Relaxed structures from a DFT study of interstitial H near the interface of amorphous Al2O3 on amorphous InGaZnO4

They can include metastable forms and reference structures, such as a clean host or a free molecule. Learned potentials proposed many of the starting structures, and made any amorphous part.

A periodic cell (Al52Ga20HIn20O158Zn20, charge -1), relaxed in r2SCAN:
271
Lattice="11 0 0 0 11 0 0 0 25.6374" pbc="T T T"
O 7.584 9.5 0.205
O 0.292 9.935 0.23
Ga 8.293 3.785 0.326
In 2.565 3.963 0.511
O 5.693 7.191 0.632
Zn 7.011 0.28 0.744
Zn 3.568 0.557 0.715
Ga 5.687 5.308 1.084
O 8.96 5.368 1.081
In 3.572 7.533 1.099
O 1.391 7.74 1.135
In 9.42 9.11 1.056
O 5.849 3.246 1.169
In 10.951 6.162 1.195
O 3.834 5.405 1.304
O 9.088 2.694 1.6
O 3.339 9.826 1.606
O 0.402 0.986 1.741
O 3.091 2.221 1.659
Zn 10.991 2.912 1.668
Zn 1.46 9.66 1.86
O 0.948 4.494 2.171
O 5.812 0.319 2.35
O 8.763 10.662 2.402
O 9.644 7.573 2.532
Ga 5.775 2.15 2.583
O 6.388 5.565 2.853
Zn 8.437 5.854 2.958
Ga 10.342 0.324 3.084
O 4.28 7.711 3.1
Ga 2.83 2.051 3.46
Zn 8.853 2.912 3.514
O 0.378 9.756 3.497
In 4.245 9.896 3.521
O 1.036 6.737 3.7
O 7.151 2.139 3.816
O 4.58 2.721 3.903
Zn 4.978 4.735 3.987
Ga 1.318 4.894 3.986
Ga 10.719 8.004 3.99
In 7.352 10.954 4.118
O 2.889 0.389 4.19
O 9.394 4.591 4.226
O 1.587 3.028 4.339
Zn 2.856 7.141 4.299
In 6.027 7.345 4.302
O 10.085 1.505 4.465
O 6.013 9.41 4.459
O 3.192 5.211 4.583
O 7.942 6.914 4.967
O 2.94 8.86 5.146
Zn 1.57 10.208 5.064
O 8.767 10.078 5.417
Ga 5.721 2.474 5.503
O 6.178 4.28 5.535
Zn 0.141 2.981 5.676
O 10.67 8.175 5.793
O 6.552 0.918 5.919
O 0.854 4.948 5.919
In 8.318 5.011 5.948
O 5.042 6.847 6.131
In 9.758 0.568 6.442
In 2.802 4.149 6.45
O 4.148 2.423 6.612
In 8.648 8.268 6.563
Zn 0.285 6.573 6.767
O 0.814 10.79 6.766
O 9.746 2.666 7.037
In 3.864 8.316 6.963
Zn 2.743 0.966 7.076
O 1.526 2.578 7.189
Zn 5.702 5.43 7.343
O 4.139 10.431 7.334
O 9.398 6.344 7.366
O 1.733 7.707 7.646
In 6.332 10.868 7.663
O 7.453 4.464 7.793
O 7.02 8.87 7.773
Ga 0.778 9.315 7.918
O 8.429 0.455 8.109
O 4.037 4.577 8.143
In 8.097 2.591 8.492
O 6.079 1.894 8.636
Ga 4.411 2.715 8.558
O 10.111 9.059 8.721
In 0.246 3.078 8.783
Zn 8.562 5.595 9.002
O 3.298 1.212 9.117
O 4.193 8.347 9.084
O 5.983 6.156 9.248
Ga 3.848 10.244 9.237
O 1.933 9.802 9.369
Zn 2.214 7.643 9.609
In 6.345 8.197 9.636
O 10.892 1.247 9.748
O 9.454 3.884 9.66
O 5.633 10.444 9.914
In 9.346 10.893 9.933
Zn 1.621 0.572 10.098
O 1.698 3.87 10.064
Ga 4.631 5.286 10.134
O 8.34 7.109 10.267
Ga 10.013 7.952 10.315
O 4.582 3.41 10.397
O 0.493 6.91 10.445
Zn 6.114 1.354 10.559
O 8.069 1.526 10.578
O 3.175 6.379 10.728
Ga 2.952 2.991 11.204
O 9.935 9.482 11.397
In 9.202 2.891 11.616
In 1.233 5.289 11.589
O 2.269 1.373 11.724
Zn 7.392 6.138 11.799
O 3.4 9.335 11.778
O 5.406 5.869 11.911
Ga 4.251 7.474 11.88
O 5.89 8.473 11.956
O 5.215 1.25 12.249
Zn 5.07 10.339 12.177
O 0.032 3.369 12.364
O 8.217 4.54 12.436
O 2.817 4.192 12.593
O 10.179 0.833 12.851
Ga 0.92 1.517 12.926
O 8.067 7.564 13.137
Ga 10.585 9.912 13.1
Ga 2.415 9.066 13.303
Zn 4.383 4.91 13.37
O 0.675 8.314 13.409
O 0.427 5.572 13.549
O 3.408 7.338 13.496
Ga 5.926 2.036 13.701
O 7.786 2.159 13.77
H 8.715 7.233 13.767
Ga 6.57 8.428 13.757
O 1.356 10.708 13.805
O 5.899 3.859 14.025
Al 0.07 3.951 14.141
Al 7.782 4.034 14.066
O 6.227 10.182 14.074
O 1.001 2.465 14.434
Al 0.605 6.96 14.547
O 9.48 9.948 14.574
In 9.265 1.095 14.868
O 9.439 3.709 14.893
O 7.509 5.54 15.084
O 3.087 9.24 15.096
Al 3.649 7.481 15.325
O 5.734 7.58 15.268
O 5.321 1.454 15.395
O 4.133 5.667 15.369
O 10.126 7.178 15.49
O 1.951 6.726 15.629
Al 1.861 10.418 15.579
Al 6.161 10.914 15.671
Al 5.842 5.645 15.818
O 3.077 3.373 15.883
Al 9.818 8.928 15.949
Al 1.433 2.491 16.148
O 0.666 4.256 16.075
Al 2.462 5.035 16.081
Al 8.604 6.463 16.174
O 7.797 0.29 16.254
O 2.225 0.93 16.315
O 8.205 8.247 16.389
O 0.442 9.606 16.371
Al 4.6 2.736 16.454
O 10.542 1.844 16.551
Al 9.829 3.541 16.715
O 5.75 4.081 16.815
O 5.515 9.733 16.806
Al 6.519 8.217 16.94
O 8.952 5.099 17.25
O 8.078 2.769 17.276
O 3.929 7.644 17.291
O 6.719 6.373 17.36
Al 7.287 4.28 17.661
Al 7.882 1.113 17.816
O 2.72 10.127 17.76
O 2.504 5.21 17.854
Al 4.183 9.285 17.87
O 4.286 1.885 17.953
O 1.558 2.562 18.076
Al 0.972 9.559 18.1
Al 2.625 0.993 18.173
Al 2.735 6.858 18.369
O 10.337 3.495 18.534
O 1.367 7.914 18.559
O 10.214 9.084 18.649
O 6.469 0.499 18.675
Al 10.881 1.764 18.653
Al 1.163 4.289 18.674
O 6.741 8.48 18.721
O 0.863 0.197 18.839
O 9.311 0.796 18.793
O 0.123 5.73 18.928
Al 9.466 5.026 19.249
Al 7.209 6.774 19.167
O 8.946 6.815 19.339
Al 10.702 7.426 19.311
O 7.473 4.715 19.361
Al 5.1 1.476 19.507
O 4.554 9.312 19.653
Al 9.48 10.292 19.704
Al 6.376 9.941 19.821
O 3.322 0.853 19.926
O 3.462 6.724 19.972
O 5.943 6.365 20.343
O 1.893 4.231 20.363
O 0.457 1.916 20.459
O 5.985 2.775 20.464
O 7.986 10.156 20.538
Al 0.98 0.2 20.74
Al 6.15 4.6 20.803
Al 4.852 7.742 20.772
O 5.559 0.321 20.904
O 2.042 9.737 20.854
O 9.775 4.694 20.974
O 0.104 7.462 21.036
Al 3.744 10.423 20.989
Al 2.956 5.462 21.089
O 10.438 10.401 21.128
Al 1.306 2.989 21.501
O 6.218 8.744 21.47
O 4.385 4.554 21.638
Al 6.598 1.635 21.842
Al 1.655 8.174 21.801
Al 0.065 5.771 21.852
O 3.62 8.283 22.013
O 1.842 6.286 22.179
Al 7.588 9.603 22.17
O 8.26 2.335 22.264
O 7.184 4.857 22.306
Al 8.858 4.191 22.414
O 2.707 2.456 22.509
O 1.022 0.478 22.551
O 0.469 3.994 22.656
O 3.869 10.926 22.788
Al 4.151 3.367 22.936
Al 10.614 10.259 22.908
O 6.978 0.093 23.019
O 9.067 9.081 23.012
O 5.613 2.393 23.137
O 9.783 5.942 23.11
Al 2.485 0.865 23.336
O 0.772 8.869 23.289
O 5.021 6.446 23.538
Al 4.15 7.919 23.645
Al 6.572 5.771 23.711
Al 9.28 7.466 23.786
Al 5.351 10.836 23.781
Al 8.717 1.743 23.893
O 10.008 0.551 24.196
O 9.319 3.553 24.199
O 7.573 7.178 24.188
O 5.367 9.124 24.253
Al 0.102 3.961 24.35
O 4.062 3.487 24.694
O 2.833 8.054 24.768
O 2.164 0.565 24.994
Al 5.716 2.647 25.037
Al 1.051 8.407 25.03
O 6.693 4.618 25.085
O 5.201 0.825 25.249
O 7.508 1.964 25.188
O 0.991 5.184 25.217
O 10.274 7.68 25.236
Al 6.569 8.239 25.215
O 0.589 2.601 25.351
Al 0.457 0.769 25.526

A periodic cell (Al52Ga20HIn20O158Zn20, charge -1), relaxed in r2SCAN:
271
Lattice="11 0 0 0 11 0 0 0 25.6374" pbc="T T T"
O 7.574 9.495 0.205
O 0.283 9.931 0.232
Ga 8.284 3.778 0.328
In 2.554 3.955 0.513
O 5.687 7.189 0.641
Zn 6.995 0.274 0.735
Zn 3.556 0.551 0.712
Ga 5.677 5.303 1.083
O 8.951 5.359 1.088
In 3.562 7.525 1.095
O 1.381 7.735 1.136
In 9.409 9.103 1.054
O 5.837 3.238 1.169
In 10.942 6.157 1.196
O 3.824 5.398 1.303
O 9.076 2.685 1.604
O 3.329 9.822 1.607
O 0.393 0.98 1.744
O 3.081 2.213 1.661
Zn 10.979 2.905 1.669
Zn 1.45 9.653 1.861
O 0.937 4.485 2.176
O 5.805 0.311 2.35
O 8.759 10.652 2.406
O 9.636 7.567 2.532
Ga 5.766 2.143 2.581
O 6.374 5.552 2.855
Zn 8.43 5.842 2.965
Ga 10.336 0.315 3.087
O 4.262 7.702 3.098
Ga 2.82 2.041 3.462
Zn 8.844 2.897 3.518
O 0.373 9.747 3.503
In 4.234 9.886 3.52
O 1.023 6.725 3.705
O 7.138 2.131 3.819
O 4.571 2.709 3.904
Zn 4.965 4.721 3.99
Ga 1.302 4.881 3.994
Ga 10.71 7.996 3.99
In 7.342 10.942 4.113
O 2.882 0.381 4.199
O 9.387 4.575 4.234
O 1.576 3.016 4.343
Zn 2.843 7.129 4.298
In 6.012 7.329 4.29
O 10.074 1.489 4.474
O 6.006 9.394 4.453
O 3.179 5.199 4.59
O 7.928 6.889 4.953
O 2.93 8.848 5.147
Zn 1.563 10.199 5.071
O 8.751 10.062 5.415
Ga 5.72 2.46 5.501
O 6.17 4.269 5.536
Zn 0.134 2.958 5.682
O 10.648 8.155 5.794
O 6.551 0.904 5.922
O 0.841 4.932 5.93
In 8.309 4.993 5.954
O 5.042 6.836 6.129
In 9.746 0.541 6.452
In 2.792 4.134 6.455
In 8.619 8.244 6.537
O 4.147 2.411 6.611
Zn 0.265 6.559 6.775
O 0.798 10.768 6.773
O 9.747 2.637 7.048
In 3.859 8.302 6.958
Zn 2.75 0.952 7.076
O 1.523 2.554 7.193
Zn 5.694 5.411 7.338
O 4.135 10.416 7.334
O 9.372 6.339 7.381
O 1.721 7.695 7.647
In 6.334 10.849 7.665
O 7.447 4.435 7.794
O 7.018 8.848 7.772
Ga 0.778 9.306 7.937
O 8.429 0.426 8.129
O 4.034 4.563 8.142
In 8.098 2.565 8.498
O 6.079 1.876 8.633
Ga 4.414 2.704 8.554
In 0.24 3.043 8.792
O 10.128 9.064 8.781
Zn 8.531 5.574 9.018
O 3.304 1.2 9.121
O 4.193 8.326 9.077
O 5.996 6.135 9.246
Ga 3.85 10.226 9.239
O 1.939 9.789 9.378
Zn 2.225 7.618 9.601
In 6.344 8.177 9.636
O 9.45 3.862 9.663
O 10.884 1.208 9.766
O 5.64 10.423 9.9
In 9.331 10.86 9.975
Zn 1.628 0.562 10.101
O 1.7 3.844 10.059
Ga 4.65 5.27 10.148
O 8.341 7.08 10.311
Ga 10.021 7.918 10.318
O 4.595 3.396 10.395
O 0.506 6.893 10.443
Zn 6.109 1.339 10.553
O 8.063 1.504 10.59
O 3.185 6.359 10.725
Ga 2.964 2.975 11.198
O 9.786 9.387 11.493
In 9.193 2.876 11.621
In 1.239 5.265 11.584
O 2.274 1.364 11.726
O 3.405 9.332 11.762
O 5.41 5.86 11.925
Zn 7.395 6.131 11.861
Ga 4.25 7.461 11.879
O 5.89 8.464 11.955
O 5.217 1.22 12.241
Zn 5.077 10.319 12.169
O 0.025 3.364 12.361
O 8.191 4.506 12.434
O 2.824 4.176 12.585
H 8.581 8.159 12.742
O 10.193 0.81 12.829
Ga 0.921 1.527 12.919
Ga 10.62 9.917 13.12
O 8.082 7.524 13.286
Ga 2.439 9.081 13.303
Zn 4.388 4.879 13.383
O 0.701 8.32 13.379
O 0.445 5.569 13.536
O 3.418 7.353 13.496
Ga 5.933 1.984 13.702
O 7.798 2.13 13.784
Ga 6.534 8.409 13.783
O 1.371 10.714 13.812
O 5.885 3.799 13.995
Al 0.058 3.96 14.141
Al 7.751 4.011 14.067
O 6.23 10.174 14.082
O 0.971 2.461 14.435
Al 0.625 6.968 14.52
O 9.492 9.94 14.58
In 9.275 1.075 14.88
O 9.423 3.749 14.886
O 7.447 5.518 15.073
O 3.099 9.248 15.098
Al 3.648 7.481 15.327
O 5.713 7.576 15.279
O 5.314 1.431 15.401
O 4.125 5.657 15.356
O 10.208 7.187 15.525
O 1.961 6.729 15.613
Al 1.871 10.419 15.592
Al 6.165 10.899 15.686
O 3.065 3.372 15.877
Al 5.813 5.66 15.861
Al 8.663 6.445 16.009
Al 9.824 8.909 15.957
Al 1.418 2.499 16.146
O 0.657 4.264 16.063
Al 2.453 5.037 16.073
O 7.8 0.284 16.266
O 2.213 0.941 16.317
Al 4.59 2.728 16.444
O 8.206 8.192 16.359
O 0.442 9.62 16.371
O 10.522 1.859 16.546
Al 9.802 3.56 16.709
O 5.734 4.069 16.807
O 5.524 9.714 16.815
Al 6.536 8.195 16.953
O 8.927 5.139 17.207
O 8.066 2.792 17.267
O 3.904 7.645 17.286
O 6.622 6.364 17.404
Al 7.275 4.316 17.642
Al 7.874 1.135 17.815
O 2.488 5.215 17.847
O 2.716 10.134 17.752
Al 4.176 9.281 17.863
O 4.271 1.889 17.951
O 1.539 2.571 18.075
Al 0.962 9.566 18.098
Al 2.613 1.002 18.172
Al 2.717 6.862 18.367
O 10.317 3.512 18.523
O 1.353 7.923 18.565
O 10.197 9.092 18.638
O 6.461 0.512 18.671
Al 10.867 1.778 18.653
Al 1.149 4.299 18.67
O 6.763 8.489 18.727
O 0.855 0.204 18.835
O 9.301 0.811 18.795
O 0.111 5.738 18.929
Al 7.201 6.773 19.169
Al 9.452 5.038 19.252
Al 10.684 7.433 19.311
O 7.473 4.718 19.354
O 8.935 6.818 19.367
Al 5.091 1.484 19.502
O 4.551 9.313 19.645
Al 9.468 10.301 19.698
Al 6.372 9.948 19.815
O 3.31 0.86 19.924
O 3.455 6.725 19.967
O 1.883 4.236 20.36
O 5.939 6.368 20.355
O 0.444 1.921 20.456
O 5.977 2.779 20.464
O 7.977 10.177 20.541
Al 0.973 0.204 20.735
Al 6.145 4.603 20.801
Al 4.845 7.745 20.768
O 5.547 0.326 20.899
O 2.038 9.741 20.853
O 9.771 4.689 20.974
O 0.097 7.467 21.036
Al 3.74 10.43 20.982
Al 2.948 5.465 21.085
O 10.433 10.399 21.12
Al 1.297 2.993 21.498
O 6.209 8.752 21.469
O 4.376 4.557 21.64
Al 6.588 1.636 21.84
Al 0.057 5.774 21.847
Al 1.648 8.175 21.797
O 3.613 8.276 22.012
O 1.833 6.287 22.176
Al 7.58 9.607 22.167
O 8.252 2.334 22.264
O 7.177 4.854 22.307
Al 8.853 4.189 22.412
O 1.011 0.48 22.547
O 2.698 2.455 22.506
O 0.463 3.993 22.659
O 3.86 10.925 22.785
Al 4.141 3.368 22.934
Al 10.606 10.258 22.902
O 6.967 0.094 23.02
O 9.058 9.082 23.009
O 5.604 2.394 23.137
O 9.775 5.941 23.108
Al 2.475 0.864 23.332
O 0.765 8.871 23.288
O 5.013 6.442 23.554
Al 4.139 7.914 23.644
Al 6.566 5.767 23.712
Al 9.271 7.466 23.782
Al 5.34 10.831 23.778
Al 8.707 1.739 23.892
O 9.999 0.547 24.195
O 9.31 3.55 24.201
O 7.565 7.175 24.19
O 5.356 9.12 24.255
Al 0.094 3.958 24.351
O 4.05 3.482 24.694
O 2.822 8.05 24.768
O 2.153 0.561 24.99
Al 5.705 2.643 25.035
Al 1.04 8.404 25.028
O 6.685 4.615 25.089
O 5.191 0.82 25.248
O 7.499 1.96 25.188
O 0.982 5.179 25.222
O 10.265 7.676 25.234
Al 6.557 8.233 25.215
O 0.58 2.597 25.355
Al 0.447 0.764 25.526

A periodic cell (Al52Ga20HIn20O158Zn20, charge +1), relaxed in r2SCAN:
271
Lattice="11 0 0 0 11 0 0 0 25.6374" pbc="T T T"
O 7.559 9.484 0.243
Ga 8.29 3.759 0.329
O 0.269 9.924 0.264
In 2.563 3.951 0.516
Zn 6.936 0.259 0.693
Zn 3.537 0.546 0.697
O 5.693 7.192 0.682
Ga 5.682 5.304 1.087
O 8.958 5.335 1.115
In 3.565 7.514 1.098
In 9.399 9.094 1.064
O 5.838 3.234 1.187
In 10.939 6.147 1.185
O 1.38 7.725 1.161
O 3.829 5.386 1.344
O 9.078 2.668 1.623
O 3.329 9.83 1.63
O 3.083 2.204 1.673
Zn 10.982 2.905 1.659
O 0.407 0.98 1.763
Zn 1.453 9.647 1.863
O 0.923 4.483 2.209
O 5.822 0.295 2.377
O 8.785 10.614 2.468
Ga 5.779 2.129 2.586
O 9.637 7.555 2.554
O 6.38 5.558 2.879
Zn 8.438 5.824 2.969
Ga 10.358 0.311 3.098
O 4.271 7.705 3.11
Ga 2.834 2.027 3.467
Zn 8.846 2.888 3.518
O 0.393 9.741 3.525
In 4.25 9.887 3.522
O 7.143 2.119 3.842
O 1.032 6.718 3.758
O 4.586 2.697 3.915
Zn 4.966 4.705 3.978
Ga 1.32 4.875 4.006
Ga 10.722 7.995 3.992
In 7.354 10.926 4.117
O 2.908 0.381 4.237
O 9.366 4.557 4.27
Zn 2.854 7.126 4.294
In 6.016 7.325 4.284
O 1.621 3.013 4.384
O 10.094 1.475 4.502
O 6.009 9.391 4.484
O 3.194 5.196 4.607
O 7.917 6.891 4.983
Zn 1.579 10.194 5.073
O 2.937 8.839 5.157
Ga 5.747 2.444 5.497
O 6.171 4.263 5.547
O 8.742 10.054 5.457
Zn 0.146 2.936 5.688
O 10.637 8.143 5.8
O 6.606 0.908 5.951
O 0.851 4.905 5.954
In 8.285 4.997 5.964
O 5.057 6.835 6.132
In 2.806 4.079 6.432
In 9.749 0.529 6.464
O 4.181 2.378 6.618
In 8.63 8.229 6.555
Zn 0.271 6.545 6.751
O 0.787 10.745 6.765
In 3.871 8.293 6.949
Zn 2.791 0.935 7.081
O 9.772 2.604 7.07
O 1.542 2.514 7.2
Zn 5.682 5.391 7.338
O 4.154 10.398 7.32
O 9.378 6.321 7.387
O 1.72 7.689 7.634
In 6.363 10.826 7.665
O 7.461 4.412 7.801
O 7.044 8.821 7.788
Ga 0.788 9.299 7.934
O 8.456 0.401 8.149
O 4.028 4.541 8.109
In 8.117 2.545 8.516
Ga 4.442 2.697 8.561
O 6.107 1.87 8.653
In 0.258 3.014 8.8
O 10.138 9.059 8.771
Zn 8.547 5.546 9.029
O 3.354 1.164 9.125
O 4.201 8.31 9.059
O 5.985 6.121 9.232
Ga 3.882 10.205 9.231
O 1.96 9.768 9.361
Zn 2.218 7.599 9.584
In 6.332 8.154 9.639
O 10.955 1.147 9.689
O 9.463 3.826 9.669
O 5.709 10.381 9.816
O 1.698 3.853 10.041
In 9.387 10.867 9.985
Zn 1.689 0.533 10.121
Ga 4.65 5.277 10.171
O 8.331 7.082 10.283
Ga 10.014 7.911 10.306
O 4.584 3.41 10.38
O 0.485 6.874 10.407
Zn 6.145 1.261 10.546
O 8.098 1.472 10.584
O 3.182 6.373 10.715
Ga 2.961 2.998 11.196
O 9.765 9.386 11.466
In 1.206 5.258 11.584
O 2.289 1.383 11.723
In 9.176 2.844 11.679
O 3.409 9.366 11.753
O 5.405 5.875 11.917
Zn 7.389 6.145 11.874
Ga 4.245 7.476 11.873
O 5.891 8.475 11.92
O 5.241 1.214 12.212
O 0.023 3.378 12.344
Zn 5.046 10.322 12.289
O 8.194 4.522 12.408
O 2.822 4.206 12.566
H 8.564 8.2 12.699
O 10.204 0.81 12.763
Ga 0.935 1.518 12.923
Ga 10.615 9.928 13.113
O 8.084 7.552 13.245
O 0.685 8.329 13.342
Ga 2.424 9.091 13.295
Zn 4.373 4.897 13.405
O 0.417 5.586 13.518
O 3.409 7.373 13.478
Ga 5.947 2.003 13.675
O 7.821 2.142 13.713
Ga 6.537 8.406 13.782
O 1.364 10.722 13.802
O 5.894 3.811 13.955
Al 0.05 3.975 14.143
Al 7.749 4.044 14.051
O 6.198 10.172 14.066
O 0.955 2.467 14.421
Al 0.604 6.984 14.507
O 9.482 9.968 14.561
In 9.27 1.099 14.88
O 9.406 3.75 14.87
O 7.439 5.555 15.042
O 3.099 9.264 15.074
O 4.124 5.674 15.337
Al 3.64 7.497 15.321
O 5.702 7.595 15.264
O 5.311 1.451 15.363
O 10.189 7.21 15.51
O 1.952 6.743 15.584
Al 1.881 10.428 15.611
Al 6.144 10.914 15.677
O 3.058 3.393 15.853
Al 5.812 5.686 15.859
Al 9.811 8.933 15.948
O 0.646 4.28 16.03
Al 8.646 6.467 16.014
Al 1.411 2.516 16.135
Al 2.439 5.054 16.062
O 7.782 0.303 16.242
O 2.217 0.966 16.298
O 8.189 8.223 16.337
Al 4.582 2.746 16.425
O 0.431 9.635 16.355
O 10.513 1.872 16.525
Al 9.788 3.569 16.706
O 5.737 4.085 16.779
O 5.509 9.729 16.806
Al 6.529 8.219 16.957
O 8.912 5.145 17.191
O 8.058 2.796 17.258
O 3.892 7.655 17.274
O 6.624 6.388 17.389
Al 7.267 4.317 17.64
O 2.701 10.143 17.71
Al 7.867 1.139 17.808
O 2.471 5.228 17.833
O 4.274 1.904 17.93
Al 4.162 9.292 17.86
O 1.529 2.584 18.061
Al 0.946 9.575 18.088
Al 2.61 1.019 18.157
Al 2.708 6.871 18.365
O 10.308 3.52 18.515
O 1.347 7.937 18.561
O 10.186 9.099 18.624
O 6.455 0.52 18.665
Al 10.863 1.786 18.658
Al 1.146 4.308 18.677
O 6.752 8.502 18.727
O 0.855 0.212 18.83
O 9.297 0.813 18.782
O 0.106 5.745 18.934
Al 7.194 6.783 19.168
O 7.462 4.732 19.348
Al 9.445 5.047 19.254
Al 10.678 7.443 19.31
O 8.929 6.828 19.356
Al 5.089 1.502 19.491
O 4.537 9.326 19.642
Al 9.457 10.305 19.692
Al 6.363 9.961 19.816
O 3.313 0.876 19.902
O 3.447 6.729 19.962
O 1.884 4.236 20.361
O 5.935 6.382 20.36
O 0.44 1.925 20.454
O 5.969 2.794 20.468
O 7.969 10.185 20.542
Al 0.962 0.205 20.733
Al 6.139 4.617 20.807
Al 4.832 7.756 20.765
O 5.54 0.343 20.899
O 2.044 9.755 20.865
O 9.76 4.7 20.976
O 0.09 7.478 21.038
Al 3.738 10.46 20.97
Al 2.941 5.473 21.089
O 10.425 10.393 21.115
Al 1.293 2.995 21.499
O 6.189 8.769 21.475
O 4.372 4.575 21.659
Al 6.581 1.65 21.838
Al 0.046 5.782 21.845
Al 1.645 8.178 21.8
O 3.601 8.248 22.025
O 1.818 6.284 22.18
Al 7.574 9.612 22.166
O 8.248 2.339 22.273
O 7.174 4.857 22.319
Al 8.852 4.189 22.416
O 0.991 0.487 22.55
O 2.69 2.457 22.517
O 0.444 3.983 22.66
O 3.851 10.927 22.783
Al 4.135 3.373 22.94
Al 10.597 10.255 22.897
O 6.966 0.1 23.03
O 9.049 9.083 23.017
O 5.598 2.397 23.148
O 9.777 5.938 23.123
Al 2.461 0.859 23.328
O 0.758 8.872 23.301
O 5.013 6.442 23.626
Al 6.569 5.765 23.726
Al 4.132 7.913 23.655
Al 9.27 7.466 23.786
Al 5.332 10.83 23.768
Al 8.695 1.726 23.893
O 9.992 0.54 24.214
O 9.307 3.543 24.224
O 7.569 7.17 24.214
O 5.347 9.124 24.272
Al 0.093 3.948 24.352
O 4.05 3.482 24.708
O 2.818 8.055 24.791
O 2.138 0.542 24.989
Al 5.704 2.648 25.038
Al 1.035 8.405 25.037
O 6.688 4.613 25.113
O 7.493 1.957 25.201
O 0.987 5.161 25.239
Al 6.546 8.225 25.223
O 5.186 0.814 25.256
O 10.259 7.671 25.252
O 0.582 2.591 25.369
Al 0.434 0.757 25.526
